Ti3Pb5 (Pmmm)

This crystal was derived from Ti3In5 (Pmmm; itself a constructed crystal) by replacing In by Pb.

How was it computed?
The geometry is from PBEsol (GPAW, 550 eV cutoff) under symmetry constraints. Single-point runs followed with r2SCAN (VASP). Values from the machine-learned potential PET-OMat-S follow a separate relaxation.

Computing times, on virtual CPUs of a shared Intel Xeon server
Method | k-points | One run
PBEsol (GPAW) | 9×9×5 | 2.3 min on 8 CPUs
r2SCAN (VASP) | 9×9×5 | not given
PET-OMat-S | n/a | under 1 s on 1 CPU
One run is the wall time to compute the 8-atom cell from scratch, at fixed geometry with those k-points, plus any analysis of its bands, orbitals and charges, which differs between methods.

The cell's proportions changed by 23% as it relaxed. A machine-learned potential finds that this structure, once disturbed, distorts and gains at least 120 meV per atom. The density of states is a broadened average over interpolated bands, and can be 20% or more from the value at the Fermi level itself.

What does the calculation predict?
Method | Formation energy (eV/atom) | Volume per atom (Å³) | Bulk modulus (GPa) | Density of states at E_F (states/eV per atom)
PBEsol | 0.132 | 23.09 | n/a | 0.68
PET-OMat-S | 0.195 | 24.55 | 60 | n/a
r2SCAN | n/a | n/a | n/a | 0.59

It has no band gap in PBEsol, and the states at the Fermi level are mainly Ti d.

What is known of its stability?
At 0 K, PET-OMat-S finds it unstable, with imaginary vibration at the zone centre (down to 33i cm⁻¹). In PBEsol it is unstable against its elements.

Where are the atoms?
The crystal is orthorhombic (Pmmm). Its primitive cell in POSCAR format:
Ti3Pb5
1.0
4.1648 0 0
0 4.2349 0
0 0 10.4728
Ti Pb
3 5
Direct
0 0 0
0.5 0 0.215
0.5 0 0.785
0 0 0.5
0.5 0.5 0
0.5 0.5 0.5
0 0.5 0.2313
0 0.5 0.7687